Relaxed crystal structures

ScNb3H8 (Pm-3m), relaxed in r2SCAN:
{"group": "Pm-3m", "cell": {"a": 4.588}, "sites": [["Sc", "1a", 0, 0, 0], ["Nb", "3c", 0, 0.5, 0.5], ["H", "8g", 0.2554, 0.2554, 0.2554]]}

Sc3NbH8 (I4/mmm), relaxed in r2SCAN:
{"group": "I4/mmm", "cell": {"a": 4.693, "c": 9.368}, "sites": [["Nb", "2a", 0, 0, 0], ["Sc", "2b", 0, 0, 0.5], ["Sc", "4d", 0, 0.5, 0.25], ["H", "16m", 0.2421, 0.2421, 0.1202]]}

ScH (P42/mmc), relaxed in r2SCAN:
{"group": "P4_2/mmc", "cell": {"a": 3.371, "c": 4.667}, "sites": [["Sc", "2c", 0, 0.5, 0], ["H", "2e", 0, 0, 0.25]]}

Sc2H3 (P-4m2), relaxed in PBEsol:
{"group": "P-4m2", "cell": {"a": 3.33, "c": 4.732}, "sites": [["Sc", "2g", 0, 0.5, 0.2528], ["H", "1b", 0.5, 0.5, 0], ["H", "1c", 0.5, 0.5, 0.5], ["H", "1d", 0, 0, 0.5]]}

ScNbH4 (P4/mmm), relaxed in r2SCAN:
{"group": "P4/mmm", "cell": {"a": 3.336, "c": 4.478}, "sites": [["Nb", "1a", 0, 0, 0], ["Sc", "1d", 0.5, 0.5, 0.5], ["H", "4i", 0, 0.5, 0.2337]]}

Sc2H3 (Pn-3m), relaxed in PBEsol:
{"group": "Pn-3m", "origin": 1, "cell": {"a": 4.714}, "sites": [["Sc", "4b", 0.25, 0.25, 0.25], ["H", "6d", 0, 0.5, 0.5]]}
